Relaxed point defects in Sc2Se3 (Fddd)

Each is one defect in a periodic cell, named by the atoms that it adds and removes. Nearby atoms may have rearranged, and its site needn't be the most stable one. Unless it was free, the lattice is the bulk crystal's, which may come from another functional.

One interstitial Mn atom (MnSc24Se36, charge +3, atomic moments summing to 4 μB), relaxed in r2SCAN:
61
Lattice="0 -10.8794 0 0 -5.4397 11.5431 -11.5876 -5.4397 0" pbc="T T T"
Sc -2.906 -4.074 0.927
Sc -10.575 -14.949 0.972
Se -10.597 -12.251 1.007
Se -6.809 -12.205 0.998
Se -2.869 -12.213 1
Sc -6.831 -9.509 0.966
Mn -2.911 -9.518 0.968
Se -10.672 -6.762 1.005
Se -6.73 -6.813 1.005
Se -2.945 -6.807 0.999
Se -4.837 -9.528 2.842
Se -4.797 -4.084 2.847
Se -1.022 -4.064 2.85
Se -8.745 -14.953 2.91
Sc -4.885 -12.282 2.889
Sc -8.702 -12.23 2.913
Se -8.662 -9.505 2.907
Se -0.972 -9.498 2.856
Sc -8.7 -6.791 2.859
Sc -4.87 -6.762 2.948
Sc -0.933 -6.743 2.897
Sc -0.942 -12.259 2.954
Se -10.598 -17.631 4.785
Se -10.663 -12.256 4.787
Se -2.957 -12.262 4.762
Se -6.742 -12.198 4.786
Sc -6.796 -9.51 4.848
Se -6.809 -6.829 4.785
Se -2.866 -6.756 4.766
Sc -2.913 -4.069 4.798
Sc -10.621 -14.945 4.85
Sc -8.703 -17.662 6.749
Sc -4.837 -12.224 6.741
Sc -0.98 -6.783 6.743
Se -8.74 -14.967 6.771
Se -4.814 -14.921 6.759
Se -8.665 -9.479 6.776
Se -4.882 -9.526 6.761
Se -0.939 -9.479 6.772
Se -1.005 -4.084 6.757
Sc -6.796 -14.972 8.603
Sc -2.912 -14.945 8.616
Sc -10.62 -9.487 8.603
Sc -2.916 -9.509 8.618
Se -10.606 -17.662 8.662
Se -6.806 -17.671 8.663
Sc -10.638 -14.948 8.687
Se -10.663 -12.209 8.66
Se -6.747 -12.24 8.658
Se -2.95 -12.232 8.66
Sc -6.765 -9.504 8.69
Se -2.867 -6.78 8.664
Se -8.662 -14.963 10.538
Sc -4.881 -12.193 10.542
Se -8.753 -9.489 10.529
Sc -0.946 -6.815 10.55
Sc -8.71 -17.666 10.581
Se -0.989 -14.965 10.589
Se -4.844 -14.919 10.572
Se -4.803 -9.515 10.561
Se -1.02 -9.492 10.55

One interstitial Mn atom (MnSc24Se36, charge +1, atomic moments summing to 4 μB), relaxed in r2SCAN:
61
Lattice="0 -10.8794 0 0 -5.4397 11.5431 -11.5876 -5.4397 0" pbc="T T T"
Mn -2.895 -9.508 0.95
Sc -2.885 -4.085 0.935
Sc -10.561 -14.961 0.972
Se -10.583 -12.266 1.003
Se -6.802 -12.217 1
Se -2.867 -12.231 0.993
Sc -6.817 -9.524 0.969
Se -10.662 -6.771 0.997
Se -6.723 -6.831 1.005
Se -2.934 -6.807 0.993
Se -4.784 -4.089 2.848
Se -8.732 -14.96 2.911
Sc -4.874 -12.285 2.885
Sc -0.935 -12.266 2.939
Sc -8.692 -12.241 2.916
Se -8.65 -9.518 2.904
Se -4.829 -9.528 2.853
Se -0.964 -9.51 2.852
Sc -8.7 -6.801 2.86
Sc -4.858 -6.767 2.943
Sc -0.931 -6.754 2.883
Se -1.003 -4.068 2.867
Se -10.582 -17.656 4.78
Sc -10.618 -14.968 4.837
Se -10.65 -12.271 4.783
Se -2.944 -12.273 4.754
Se -6.728 -12.21 4.782
Sc -6.781 -9.524 4.843
Se -6.796 -6.835 4.775
Se -2.855 -6.773 4.757
Sc -2.898 -4.083 4.79
Sc -4.821 -12.237 6.746
Sc -0.962 -6.792 6.736
Sc -8.684 -17.664 6.75
Se -8.728 -14.971 6.771
Se -4.804 -14.937 6.757
Se -8.653 -9.49 6.772
Se -4.869 -9.541 6.764
Se -0.926 -9.49 6.768
Se -0.991 -4.093 6.759
Sc -6.78 -14.971 8.603
Sc -2.898 -14.954 8.612
Se -6.736 -12.249 8.645
Sc -10.598 -9.495 8.597
Sc -2.903 -9.514 8.62
Se -10.595 -17.674 8.655
Se -6.785 -17.676 8.664
Sc -10.622 -14.956 8.68
Se -10.65 -12.218 8.658
Se -2.935 -12.239 8.665
Sc -6.747 -9.518 8.69
Se -2.854 -6.79 8.654
Se -8.646 -14.976 10.533
Sc -4.866 -12.203 10.546
Se -8.738 -9.496 10.53
Se -4.786 -9.524 10.549
Se -1.003 -9.501 10.545
Sc -0.935 -6.825 10.544
Sc -8.69 -17.674 10.569
Se -0.969 -14.976 10.576
Se -4.829 -14.937 10.572

One interstitial Mn atom (MnSc24Se36, charge +5, atomic moments summing to 4 μB), relaxed in r2SCAN:
61
Lattice="0 -10.8794 0 0 -5.4397 11.5431 -11.5876 -5.4397 0" pbc="T T T"
Sc -2.878 -4.095 0.929
Sc -10.56 -14.974 0.975
Se -10.572 -12.273 1
Se -6.781 -12.231 0.996
Se -2.844 -12.239 1
Sc -6.793 -9.53 0.96
Mn -2.894 -9.537 0.953
Se -10.644 -6.792 1.002
Se -6.71 -6.831 1.006
Se -2.919 -6.823 0.996
Se -4.8 -9.543 2.842
Se -4.773 -4.1 2.849
Se -8.719 -14.975 2.909
Sc -4.857 -12.309 2.889
Sc -8.676 -12.249 2.913
Se -8.629 -9.525 2.908
Se -0.953 -9.521 2.852
Sc -8.677 -6.812 2.859
Sc -4.84 -6.775 2.948
Sc -0.908 -6.761 2.892
Se -0.992 -4.085 2.852
Sc -0.919 -12.28 2.955
Se -10.576 -17.654 4.793
Sc -10.599 -14.961 4.849
Se -10.635 -12.272 4.788
Se -2.932 -12.279 4.765
Se -6.721 -12.223 4.791
Se -6.781 -6.851 4.783
Se -2.842 -6.778 4.772
Sc -2.887 -4.088 4.804
Sc -6.772 -9.535 4.854
Sc -8.673 -17.681 6.744
Sc -4.808 -12.249 6.735
Sc -0.948 -6.801 6.736
Se -8.71 -14.984 6.766
Se -4.79 -14.949 6.757
Se -8.644 -9.506 6.774
Se -4.851 -9.548 6.759
Se -0.91 -9.499 6.767
Se -0.975 -4.099 6.756
Sc -6.77 -14.981 8.598
Sc -2.887 -14.962 8.621
Sc -10.588 -9.51 8.6
Sc -2.884 -9.525 8.615
Se -10.582 -17.681 8.661
Se -6.776 -17.688 8.664
Sc -10.613 -14.964 8.688
Se -6.721 -12.254 8.657
Se -10.637 -12.227 8.665
Se -2.927 -12.25 8.662
Sc -6.74 -9.517 8.691
Se -2.843 -6.796 8.658
Se -8.638 -14.977 10.537
Se -8.727 -9.513 10.532
Sc -8.681 -17.683 10.582
Se -0.978 -14.98 10.6
Se -4.814 -14.942 10.58
Sc -4.85 -12.207 10.556
Se -4.777 -9.53 10.556
Se -0.992 -9.515 10.553
Sc -0.929 -6.837 10.56

One interstitial Mn atom (MnSc24Se36, charge +2, atomic moments summing to 4.7 μB), relaxed in r2SCAN:
61
Lattice="0 -10.8794 0 0 -5.4397 11.5431 -11.5876 -5.4397 0" pbc="T T T"
Sc -2.908 -4.068 0.931
Sc -10.571 -14.947 0.972
Se -10.593 -12.257 1.008
Se -6.814 -12.199 1.003
Se -2.87 -12.224 1.003
Sc -6.837 -9.507 0.973
Mn -2.91 -9.509 0.963
Se -10.677 -6.756 1.005
Se -6.729 -6.819 1.008
Se -2.947 -6.794 1.001
Se -8.745 -14.948 2.912
Sc -4.891 -12.277 2.892
Sc -8.702 -12.228 2.914
Se -8.666 -9.507 2.912
Se -4.843 -9.518 2.852
Se -0.975 -9.5 2.853
Sc -8.705 -6.789 2.857
Sc -4.873 -6.757 2.95
Sc -0.933 -6.739 2.894
Se -4.797 -4.08 2.853
Se -1.022 -4.059 2.854
Sc -0.941 -12.261 2.951
Se -10.597 -17.628 4.782
Sc -10.619 -14.945 4.847
Se -10.666 -12.261 4.786
Se -2.959 -12.264 4.757
Se -6.745 -12.197 4.787
Sc -6.791 -9.512 4.846
Se -6.813 -6.831 4.781
Se -2.863 -6.755 4.759
Sc -2.911 -4.069 4.798
Sc -4.838 -12.225 6.746
Sc -0.983 -6.785 6.748
Sc -8.703 -17.664 6.756
Se -8.74 -14.971 6.773
Se -4.815 -14.922 6.763
Se -8.667 -9.479 6.777
Se -4.882 -9.531 6.767
Se -0.937 -9.479 6.771
Se -1.004 -4.088 6.759
Sc -6.795 -14.966 8.604
Sc -2.908 -14.949 8.613
Sc -10.62 -9.487 8.604
Sc -2.914 -9.508 8.616
Se -10.608 -17.667 8.663
Se -6.8 -17.667 8.664
Sc -10.637 -14.949 8.685
Se -10.657 -12.211 8.656
Se -6.75 -12.244 8.658
Se -2.949 -12.232 8.662
Sc -6.766 -9.504 8.686
Se -2.873 -6.786 8.663
Se -8.658 -14.97 10.534
Sc -4.879 -12.196 10.54
Se -8.752 -9.485 10.527
Se -1.022 -9.489 10.547
Sc -0.942 -6.817 10.54
Sc -8.706 -17.667 10.575
Se -0.982 -14.97 10.581
Se -4.842 -14.922 10.575
Se -4.799 -9.523 10.553
